Relaxed structures from a DFT study of interstitial H near the interface of Si3N4 on Si(001)

They can include metastable forms and reference structures, such as a clean host or a free molecule. Learned potentials proposed many of the starting structures, and made any amorphous part.

A periodic cell (H19N72Si163, charge -1), relaxed in r2SCAN:
254
Lattice="11.5491 0 0 0 11.5491 0 0.5542 0.4135 28.1478" pbc="T T T"
N 6.861 3.578 0.045
Si 6.536 8.999 0.007
N 11.413 5.024 0.089
N 6.533 10.69 0.063
H 0.118 5.989 0.261
N 4.028 3.939 0.473
N 4.003 11.488 0.682
Si 9.706 0.45 0.789
Si 9.928 4.558 0.969
Si 9.693 8.483 0.964
Si 2.473 3.439 1.151
Si 5.631 3.819 1.224
Si 2.793 7.723 1.341
Si 2.434 11.419 1.287
Si 5.588 11.478 1.35
Si 5.197 7.875 1.535
Si 9.942 2.364 2.215
Si 2.114 5.653 2.346
Si 9.754 6.392 2.367
Si 5.867 5.84 2.493
Si 9.604 10.202 2.498
Si 5.938 1.93 2.582
Si 2.059 9.58 2.635
Si 2.226 1.773 2.705
Si 5.716 9.735 2.894
Si 7.998 2.155 3.715
Si 0.165 6.052 3.703
Si 0.172 2.149 3.793
Si 7.855 6.051 3.764
Si 11.58 9.848 3.823
Si 3.955 5.781 3.885
Si 7.796 9.836 3.959
Si 4.101 1.933 4.063
Si 3.827 9.742 4.186
Si 0.151 4.107 5.114
Si 7.904 4.074 5.108
Si 0.135 0.221 5.202
Si 7.871 0.265 5.223
Si 0.124 7.899 5.177
Si 7.834 7.878 5.246
Si 4.019 3.933 5.299
Si 3.933 7.715 5.305
Si 3.979 0.114 5.489
Si 9.797 4.058 6.519
Si 9.781 0.179 6.607
Si 2.038 4.037 6.562
Si 5.995 4.029 6.556
Si 2.006 7.847 6.611
Si 5.908 7.835 6.598
Si 9.774 7.84 6.579
Si 1.99 0.198 6.688
Si 5.988 0.181 6.679
Si 9.788 2.15 7.92
Si 5.957 2.143 7.976
Si 2.02 2.154 7.981
Si 2.036 5.934 7.96
Si 5.946 5.928 7.958
Si 9.783 5.936 7.955
Si 2.047 9.765 7.976
Si 5.954 9.753 7.972
Si 9.783 9.765 7.956
Si 7.887 2.148 9.319
Si 3.989 2.153 9.292
Si 11.669 2.151 9.347
Si 7.859 5.941 9.322
Si 11.694 5.93 9.34
Si 3.99 5.953 9.287
Si 7.863 9.737 9.344
Si 4.002 9.772 9.304
Si 11.697 9.743 9.353
Si 4.003 0.183 10.592
Si 7.875 0.182 10.605
Si 11.702 0.175 10.625
Si 3.984 4.067 10.681
Si 7.861 4.061 10.722
Si 11.703 4.059 10.744
Si 4 7.844 10.698
Si 7.855 7.816 10.743
Si 11.711 7.815 10.748
Si 5.935 0.221 11.923
Si 2.091 0.203 11.955
Si 5.897 4.081 12.047
Si 9.786 11.67 11.966
Si 2.099 4.077 12.098
Si 9.784 4.069 12.092
Si 2.106 7.829 12.12
Si 5.902 7.827 12.102
Si 9.782 7.781 12.109
Si 5.872 2.123 13.316
Si 9.8 2.056 13.267
Si 2.065 9.854 13.329
Si 5.965 9.868 13.278
Si 2.139 2.099 13.353
Si 9.788 9.756 13.354
Si 2.133 5.929 13.601
Si 5.871 5.91 13.561
Si 9.794 5.916 13.594
Si 7.848 2.018 14.527
Si 11.723 2.019 14.594
Si 4.037 10.018 14.574
Si 7.855 9.735 14.675
Si 11.702 9.775 14.714
Si 4.018 2.191 14.793
Si 7.804 5.844 14.919
Si 11.757 5.921 14.987
Si 4.019 5.925 15.117
Si 7.851 11.716 15.919
Si 4.119 8.218 15.977
Si 11.642 11.721 16.022
Si 4.012 0.277 16.125
Si 7.873 3.74 16.073
Si 11.725 3.787 16.097
Si 7.77 7.864 16.147
Si 11.842 7.974 16.245
Si 4 3.805 16.574
H 9.617 9.784 17.121
Si 9.683 0.675 17.285
Si 9.804 3.15 17.279
Si 9.744 8.296 17.303
Si 2.361 8.675 17.403
Si 6.032 11.701 17.382
Si 1.994 11.783 17.401
Si 5.909 8.53 17.467
Si 6.181 3.221 17.638
Si 1.819 3.31 17.734
N 6.077 10.134 18.178
N 2.118 10.243 18.261
N 6.292 1.554 18.438
N 1.636 1.639 18.479
N 2.775 7.436 18.558
N 5.661 7.38 18.745
H 6.388 6.671 18.809
N 9.822 3.994 18.865
N 6.665 4.338 18.936
N 1.354 4.53 18.938
H 11.595 7.182 18.916
H 6.809 10.099 18.899
N 4.032 5.102 19.433
Si 4.186 6.835 19.417
N 11.144 9.886 19.431
Si 9.938 11.151 19.401
Si 1.365 7.333 19.561
Si 9.836 8.707 19.606
Si 8.242 4.064 19.665
Si 11.348 4.245 19.754
Si 1.253 10.145 19.797
Si 0.796 1.365 20.052
N 8.762 10.069 20.111
N 10.682 0.87 20.219
Si 6.429 1.684 20.201
Si 5.385 4.303 20.184
Si 2.488 4.892 20.271
H 10.061 1.646 20.423
N 7.842 2.614 20.601
N 1.643 8.734 20.565
N 5.119 2.705 20.679
N 0.529 2.925 20.652
N 1.766 6.332 20.831
H 4 10.263 20.836
N 1.599 11.531 20.805
N 9.314 7.747 20.968
H 6.166 8.657 20.969
N 8.413 5.042 21.076
N 4.173 7.172 21.188
N 10.976 5.068 21.257
N 5.99 0.547 21.46
Si 2.601 7.732 21.549
H 6.54 5.791 21.603
Si 8.366 9.2 21.589
N 5.8 5.104 21.659
Si 9.617 6.142 21.676
N 6.638 9.199 21.691
N 3.115 4.369 21.813
N 3.994 10.378 21.851
Si 11.282 3.493 22.044
Si 8.323 3.581 21.985
Si 4.893 1.786 22.133
Si 4.307 5.703 22.221
Si 5.712 10.55 22.248
Si 2.669 11.461 22.227
N 3.18 1.566 22.337
N 9.817 2.785 22.361
H 11.614 8.76 22.514
Si 2.533 3.096 22.839
H 11.072 11.578 22.777
N 11.329 7.947 23.049
N 2.441 8.074 23.138
N 0.847 3.037 23.217
N 8.994 9.514 23.207
N 9.307 6.398 23.407
N 8.272 0.911 23.734
N 8.015 3.788 23.694
N 5.457 2.022 23.775
Si 9.835 8.062 23.829
N 2.117 10.831 23.801
N 10.93 11.512 23.784
Si 9.136 2.386 23.877
N 4.239 5.944 23.921
Si 1.127 7.414 23.943
N 6.077 10.805 23.931
N 1.384 5.771 24.093
Si 9.263 11.066 24.135
Si 6.637 0.863 24.349
Si 2.674 9.25 24.344
N 3.12 3.509 24.371
H 4.447 7.948 24.392
H 0.624 5.258 24.535
Si 8.402 5.309 24.473
Si 2.853 5.179 24.748
Si 12.012 2.726 24.844
N 4.294 8.877 24.776
Si 0.822 11.535 24.771
N 7.063 6.303 24.875
Si 5.52 5.635 25.02
N 10.297 2.488 25.059
Si 4.508 2.771 25.08
N 1.404 8.424 25.334
Si 5.561 9.866 25.296
N 1.34 1.474 25.529
N 10.096 8.378 25.552
N 5.275 4.134 25.783
N 8.856 10.835 25.812
N 11.955 4.07 25.901
N 6.697 1.027 26.029
N 9.119 4.863 26.005
N 11.884 10.706 26.132
Si 10.312 3.699 26.245
N 6.989 8.861 26.267
Si 11.656 9.029 26.26
Si 8.822 9.237 26.34
N 3.984 1.779 26.385
Si 6.781 7.096 26.431
N 2.831 5.311 26.485
N 4.85 10.761 26.509
N 5.213 6.51 26.567
Si 8.028 0.42 26.96
Si 2.356 1.691 26.958
H 4.132 10.257 27.013
Si 5.229 0.813 27.148
Si 4.463 5.045 27.068
Si 1.428 4.556 27.162
H 10.271 3.252 27.634
Si 8.596 5.102 27.674
N 7.823 6.611 27.664
Si 11.972 11.073 27.813
N 9.067 1.325 27.864
N 2.05 3.166 27.953
N 11.584 9.245 28.023
N 1.984 11.873 28.004
H 6.051 1.782 28.054
H 7.683 3.01 28.07
H 8.395 7.349 28.062
H 2.951 8.334 28.065
N 8.828 9.042 28.058

A periodic cell (H19N72Si163, charge -1), relaxed in r2SCAN:
254
Lattice="11.5491 0 0 0 11.5491 0 0.5542 0.4135 28.1478" pbc="T T T"
Si 6.562 8.947 0.048
N 6.991 3.437 0.065
N 11.425 5.031 0.089
N 6.558 10.636 0.131
H 7.429 2.514 0.167
H 0.148 5.988 0.284
N 3.898 3.7 0.478
N 4.152 0.192 0.589
Si 9.741 0.441 0.819
Si 5.59 3.888 1.009
Si 9.937 4.565 0.958
Si 9.718 8.458 0.97
Si 2.382 3.331 1.161
Si 2.547 11.477 1.238
Si 2.817 7.677 1.337
Si 5.655 11.429 1.429
Si 5.219 7.813 1.554
Si 9.955 2.369 2.222
Si 2.115 5.606 2.351
Si 9.761 6.378 2.377
Si 5.969 1.992 2.494
Si 5.866 5.769 2.513
Si 9.634 10.188 2.494
Si 2.161 9.596 2.576
Si 2.21 1.728 2.751
Si 5.713 9.671 2.923
Si 7.994 2.156 3.698
Si 0.178 6.042 3.703
Si 0.159 2.115 3.818
Si 7.854 6.038 3.77
Si 0.098 9.861 3.776
Si 3.955 5.761 3.893
Si 4.149 1.925 4.014
Si 7.817 9.836 3.955
Si 3.839 9.721 4.218
Si 0.169 4.093 5.115
Si 7.92 4.063 5.108
Si 0.137 0.197 5.215
Si 7.878 0.269 5.213
Si 0.157 7.907 5.151
Si 7.846 7.873 5.241
Si 4.034 3.906 5.29
Si 3.937 7.688 5.322
Si 3.995 0.125 5.473
Si 9.812 4.045 6.517
Si 9.781 0.16 6.61
Si 2.055 4.019 6.561
Si 6.008 4.017 6.551
Si 2.012 7.84 6.619
Si 5.921 7.828 6.598
Si 9.797 7.849 6.559
Si 2.006 0.193 6.683
Si 5.998 0.176 6.675
Si 9.8 2.138 7.918
Si 9.801 5.936 7.938
Si 2.028 2.143 7.985
Si 5.967 2.136 7.975
Si 2.045 5.921 7.958
Si 5.957 5.918 7.954
Si 5.96 9.747 7.97
Si 2.057 9.762 7.976
Si 9.789 9.755 7.961
Si 3.999 2.146 9.292
Si 7.897 2.14 9.317
Si 11.676 2.141 9.349
Si 3.999 5.947 9.285
Si 7.874 5.938 9.312
Si 11.702 5.923 9.337
Si 7.867 9.728 9.345
Si 4.01 9.767 9.305
Si 11.705 9.74 9.354
Si 4.009 0.178 10.594
Si 7.881 0.175 10.604
Si 11.706 0.169 10.629
Si 3.99 4.062 10.68
Si 7.87 4.057 10.715
Si 11.707 4.053 10.743
Si 4.006 7.838 10.698
Si 7.859 7.808 10.742
Si 11.717 7.81 10.746
Si 5.941 0.217 11.923
Si 2.096 0.199 11.957
Si 5.905 4.079 12.044
Si 9.789 11.666 11.968
Si 2.103 4.073 12.097
Si 9.788 4.065 12.092
Si 2.111 7.825 12.121
Si 5.907 7.821 12.103
Si 9.787 7.777 12.108
Si 5.876 2.121 13.314
Si 9.799 2.053 13.268
Si 2.067 9.85 13.33
Si 5.969 9.864 13.278
Si 2.141 2.097 13.353
Si 9.788 9.752 13.355
Si 2.134 5.926 13.602
Si 5.874 5.906 13.562
Si 9.795 5.912 13.595
Si 7.847 2.015 14.531
Si 11.722 2.018 14.593
Si 4.04 10.017 14.574
Si 7.856 9.735 14.679
Si 11.701 9.775 14.715
Si 4.021 2.19 14.792
Si 7.804 5.842 14.923
Si 11.757 5.922 14.988
Si 4.02 5.922 15.117
Si 7.846 11.716 15.928
Si 4.118 8.218 15.976
Si 11.639 11.722 16.022
Si 4.012 0.277 16.127
Si 7.866 3.737 16.079
Si 11.72 3.787 16.095
Si 7.769 7.864 16.15
Si 11.837 7.976 16.248
Si 3.997 3.803 16.575
H 9.611 9.788 17.126
Si 9.681 0.677 17.288
Si 9.8 3.152 17.281
Si 9.739 8.301 17.311
Si 2.358 8.678 17.4
Si 6.027 11.7 17.395
Si 1.991 11.786 17.4
Si 5.906 8.527 17.468
Si 6.174 3.215 17.649
Si 1.813 3.31 17.731
N 6.07 10.13 18.186
N 2.112 10.246 18.26
N 6.279 1.548 18.461
N 1.632 1.64 18.478
N 2.772 7.431 18.548
N 5.657 7.372 18.74
H 6.385 6.665 18.807
N 9.816 3.999 18.866
N 6.659 4.336 18.943
N 1.347 4.528 18.935
H 11.588 7.179 18.904
H 6.798 10.093 18.911
N 4.027 5.097 19.433
Si 4.182 6.831 19.412
N 11.136 9.894 19.441
Si 9.931 11.158 19.407
Si 1.359 7.33 19.545
Si 9.825 8.718 19.617
Si 8.238 4.066 19.667
Si 11.342 4.248 19.756
Si 1.25 10.151 19.797
Si 0.794 1.369 20.052
N 8.752 10.081 20.125
N 10.68 0.873 20.224
Si 6.428 1.688 20.225
Si 5.382 4.306 20.194
Si 2.481 4.888 20.268
H 10.061 1.651 20.427
N 1.638 8.731 20.549
N 7.846 2.615 20.603
N 5.125 2.711 20.711
N 0.521 2.928 20.652
N 1.755 6.33 20.82
N 1.605 11.54 20.807
H 4.025 10.283 20.863
N 9.302 7.76 20.98
N 8.409 5.045 21.078
H 6.125 8.658 21.061
N 4.163 7.175 21.181
N 10.966 5.068 21.264
N 6.012 0.57 21.516
Si 2.587 7.726 21.534
H 6.529 5.805 21.611
Si 8.357 9.216 21.605
N 5.792 5.114 21.663
Si 9.609 6.151 21.68
N 6.631 9.225 21.739
N 3.107 4.372 21.811
N 4.004 10.406 21.877
Si 11.274 3.489 22.046
Si 8.325 3.582 21.986
Si 4.909 1.807 22.178
Si 4.292 5.704 22.218
Si 2.671 11.483 22.234
Si 5.714 10.579 22.302
N 3.194 1.582 22.371
N 9.81 2.767 22.368
H 11.614 8.771 22.514
H 11.037 11.55 22.796
Si 2.536 3.116 22.857
N 11.323 7.962 23.052
N 2.417 8.083 23.114
N 0.849 3.046 23.214
N 8.979 9.537 23.228
N 9.302 6.416 23.406
N 8.015 3.802 23.69
N 5.461 2.051 23.836
Si 9.831 8.079 23.832
N 2.104 10.841 23.799
N 10.902 11.513 23.806
N 8.238 0.946 23.858
Si 9.129 2.411 23.897
N 4.215 5.946 23.909
Si 1.122 7.424 23.943
N 6.067 10.837 24.005
N 1.386 5.788 24.117
Si 9.239 11.08 24.182
H 4.439 7.921 24.269
Si 2.679 9.255 24.312
N 3.112 3.536 24.393
Si 6.604 0.893 24.457
Si 8.396 5.324 24.466
H 0.624 5.276 24.556
N 4.317 8.852 24.657
Si 12.012 2.746 24.838
Si 2.853 5.207 24.8
N 7.049 6.303 24.849
Si 0.806 11.536 24.773
Si 5.486 5.67 25.019
N 10.306 2.507 25.058
Si 4.501 2.828 25.113
N 1.419 8.441 25.327
Si 5.57 9.78 25.288
N 1.312 1.476 25.52
N 10.106 8.398 25.552
N 5.29 4.172 25.82
N 11.971 4.091 25.892
N 8.825 10.841 25.855
N 9.139 4.881 25.978
N 11.89 10.712 26.147
N 6.59 1.006 26.2
Si 10.33 3.726 26.232
N 3.938 1.745 26.337
N 6.998 8.861 26.267
Si 11.671 9.033 26.262
Si 6.771 7.099 26.398
Si 8.827 9.229 26.354
N 2.874 5.314 26.533
N 5.152 6.626 26.468
N 4.751 10.587 26.516
Si 2.306 1.701 26.941
Si 5.044 0.636 27.017
H 4.042 10.042 26.988
Si 8.014 11.934 27.045
Si 1.449 4.57 27.161
Si 4.582 5.096 27.189
H 10.268 3.24 27.607
N 7.832 6.581 27.604
Si 8.604 5.062 27.653
Si 12.012 11.061 27.83
N 9.073 1.293 27.911
N 1.953 3.122 27.941
H 8.412 7.304 28.017
N 11.608 9.236 28.028
N 2.056 11.849 27.983
H 5.99 5.466 28.103
H 2.982 8.295 28.058
N 8.847 9.002 28.064

A periodic cell (H19N72Si163, charge -1), relaxed in r2SCAN:
254
Lattice="11.5491 0 0 0 11.5491 0 0.5542 0.4135 28.1478" pbc="T T T"
N 11.377 5.018 0.07
Si 6.594 8.953 0.078
N 6.622 10.656 0.161
H 0.115 5.96 0.309
N 4.025 3.93 0.464
N 4.175 0.215 0.568
Si 9.807 0.358 0.93
Si 9.912 4.548 0.99
Si 9.74 8.426 0.97
Si 2.467 3.466 1.159
Si 5.625 3.818 1.219
Si 2.562 11.515 1.249
Si 2.821 7.73 1.321
Si 5.65 11.432 1.439
Si 5.212 7.841 1.55
Si 9.962 2.365 2.239
Si 2.13 5.673 2.349
Si 9.776 6.375 2.388
Si 5.894 5.817 2.516
Si 9.632 10.133 2.512
Si 5.99 1.942 2.584
Si 2.165 9.632 2.575
Si 2.261 1.802 2.701
Si 5.713 9.681 2.936
Si 8.029 2.169 3.735
Si 0.192 6.046 3.712
Si 0.201 2.138 3.799
Si 7.877 6.047 3.779
Si 0.116 9.873 3.786
Si 3.968 5.777 3.891
Si 7.811 9.847 3.968
Si 4.135 1.938 4.053
Si 3.835 9.727 4.227
Si 0.19 4.103 5.123
Si 7.937 4.081 5.136
Si 0.164 0.218 5.212
Si 7.898 0.273 5.234
Si 0.178 7.913 5.164
Si 4.047 3.931 5.312
Si 3.949 7.696 5.338
Si 7.859 7.883 5.257
Si 4.004 0.122 5.489
Si 9.839 4.054 6.531
Si 9.81 0.176 6.614
Si 2.067 4.02 6.582
Si 6.021 4.033 6.573
Si 2.024 7.832 6.639
Si 5.933 7.835 6.613
Si 9.816 7.855 6.568
Si 2.017 0.189 6.697
Si 6.009 0.186 6.686
Si 9.82 2.146 7.924
Si 9.816 5.945 7.945
Si 2.054 2.14 7.995
Si 5.979 2.144 7.985
Si 2.061 5.918 7.978
Si 5.97 5.928 7.971
Si 2.07 9.76 7.986
Si 5.972 9.757 7.978
Si 9.805 9.767 7.955
Si 4.017 2.142 9.31
Si 7.916 2.148 9.32
Si 4.014 5.945 9.303
Si 7.89 5.946 9.322
Si 11.713 5.928 9.348
Si 7.883 9.737 9.345
Si 4.02 9.765 9.318
Si 11.697 2.14 9.356
Si 11.714 9.743 9.358
Si 4.025 0.174 10.612
Si 7.894 0.181 10.609
Si 11.721 0.169 10.641
Si 4.009 4.057 10.697
Si 7.885 4.06 10.725
Si 4.016 7.838 10.713
Si 11.723 4.053 10.75
Si 7.869 7.818 10.75
Si 11.727 7.817 10.754
Si 5.958 0.214 11.932
Si 2.11 0.197 11.97
Si 9.8 11.669 11.974
Si 2.116 4.074 12.104
Si 5.925 4.076 12.054
Si 9.803 4.064 12.096
Si 2.116 7.828 12.126
Si 5.919 7.82 12.11
Si 9.796 7.78 12.111
Si 5.887 2.118 13.323
Si 9.808 2.054 13.276
Si 2.082 9.848 13.341
Si 5.984 9.86 13.284
Si 2.15 2.099 13.362
Si 9.8 9.754 13.359
Si 2.141 5.931 13.604
Si 5.883 5.903 13.567
Si 9.807 5.915 13.594
Si 7.858 2.011 14.543
Si 11.73 2.02 14.604
Si 4.056 10.016 14.584
Si 7.869 9.731 14.685
Si 11.716 9.777 14.722
Si 4.029 2.186 14.801
Si 7.814 5.839 14.925
Si 11.764 5.924 14.994
Si 4.025 5.923 15.124
Si 7.853 11.709 15.935
Si 4.128 8.213 15.984
Si 11.649 11.72 16.03
Si 4.015 0.276 16.137
Si 7.871 3.74 16.084
Si 11.723 3.791 16.104
Si 7.773 7.86 16.153
Si 11.849 7.975 16.253
Si 4 3.801 16.573
H 9.608 9.789 17.171
Si 9.687 0.679 17.288
Si 9.803 3.146 17.281
Si 9.745 8.296 17.304
Si 2.365 8.683 17.401
Si 6.03 11.691 17.394
Si 1.998 11.784 17.407
Si 5.914 8.526 17.474
Si 6.172 3.214 17.637
Si 1.817 3.305 17.73
N 6.071 10.127 18.203
N 2.118 10.247 18.281
N 6.287 1.543 18.465
N 1.631 1.637 18.498
N 2.782 7.442 18.569
H 6.386 6.649 18.797
N 5.675 7.376 18.765
N 9.813 3.992 18.881
N 1.347 4.524 18.95
H 11.588 7.18 18.919
H 6.821 10.091 18.904
N 6.657 4.329 18.952
Si 4.192 6.837 19.414
Si 9.931 11.154 19.397
N 4.029 5.104 19.451
Si 1.363 7.335 19.549
N 11.135 9.888 19.462
Si 9.829 8.707 19.603
Si 8.235 4.061 19.668
Si 11.34 4.246 19.756
Si 1.248 10.148 19.801
Si 0.782 1.363 20.053
N 8.747 10.07 20.113
N 10.668 0.861 20.247
Si 6.425 1.683 20.213
Si 5.381 4.3 20.189
Si 2.479 4.896 20.265
H 10.048 1.652 20.38
N 7.834 2.615 20.623
N 1.635 8.733 20.57
N 5.114 2.704 20.705
N 0.504 2.921 20.663
N 1.755 6.333 20.83
N 1.59 11.534 20.826
H 3.999 10.241 20.883
N 9.303 7.757 20.984
H 6.132 8.668 21.031
N 8.397 5.046 21.086
N 4.17 7.173 21.198
N 10.959 5.067 21.272
N 6.002 0.562 21.513
Si 2.591 7.724 21.535
H 6.518 5.795 21.608
Si 8.353 9.211 21.581
N 5.79 5.094 21.677
Si 9.599 6.148 21.671
N 6.626 9.215 21.737
N 3.094 4.371 21.819
N 3.993 10.397 21.894
Si 11.253 3.488 22.042
Si 8.299 3.59 21.994
Si 4.892 1.795 22.154
Si 4.291 5.7 22.214
Si 2.655 11.474 22.235
Si 5.708 10.571 22.288
N 3.178 1.574 22.373
N 9.788 2.787 22.398
H 11.604 8.728 22.429
Si 2.506 3.105 22.835
H 11.038 11.584 22.809
N 11.321 7.975 23.045
N 2.426 8.086 23.122
N 0.819 3.033 23.221
N 8.973 9.539 23.213
N 9.288 6.422 23.408
N 7.99 3.814 23.714
N 5.447 2.035 23.819
Si 9.828 8.085 23.812
N 2.105 10.842 23.822
N 10.895 11.529 23.818
N 8.23 0.949 23.863
Si 9.105 2.425 23.91
N 4.218 5.944 23.92
Si 1.116 7.439 23.929
N 6.062 10.821 24.003
N 1.367 5.795 24.078
H 4.445 7.924 24.238
Si 9.228 11.069 24.15
Si 2.68 9.251 24.323
Si 6.59 0.88 24.433
N 3.076 3.525 24.38
H 0.594 5.275 24.475
Si 8.382 5.345 24.465
Si 2.825 5.203 24.746
N 4.314 8.821 24.698
Si 11.989 2.737 24.843
Si 0.801 11.531 24.787
N 7.034 6.308 24.885
Si 5.491 5.639 25.023
N 10.266 2.523 25.104
Si 4.465 2.797 25.066
N 1.414 8.437 25.328
Si 5.577 9.76 25.286
N 1.285 1.48 25.546
N 10.109 8.383 25.541
N 5.237 4.136 25.792
N 8.792 10.8 25.818
N 11.966 4.097 25.883
N 9.117 4.931 26.002
N 6.59 1 26.191
Si 10.329 3.806 26.219
N 11.874 10.713 26.165
N 3.93 1.721 26.304
N 6.992 8.834 26.274
Si 11.67 9.026 26.265
Si 8.821 9.189 26.34
Si 6.763 7.077 26.45
N 2.815 5.343 26.486
N 4.782 10.568 26.532
N 5.191 6.516 26.574
Si 2.314 1.711 26.944
Si 5.034 0.629 27.003
H 9.79 1.575 27.046
H 4.089 10.017 27.021
Si 7.977 11.848 26.991
Si 4.439 5.06 27.077
Si 1.425 4.575 27.16
H 10.263 3.295 27.594
Si 8.578 5.096 27.683
N 7.791 6.595 27.692
N 9.196 1.184 27.775
N 2.056 3.174 27.925
Si 12.05 11.034 27.852
H 7.592 3.003 27.968
H 2.999 8.336 28.036
N 8.869 9.001 28.049
N 11.632 9.215 28.032
N 2.07 11.865 27.982
N 7.366 3.979 28.126
H 8.386 7.32 28.081
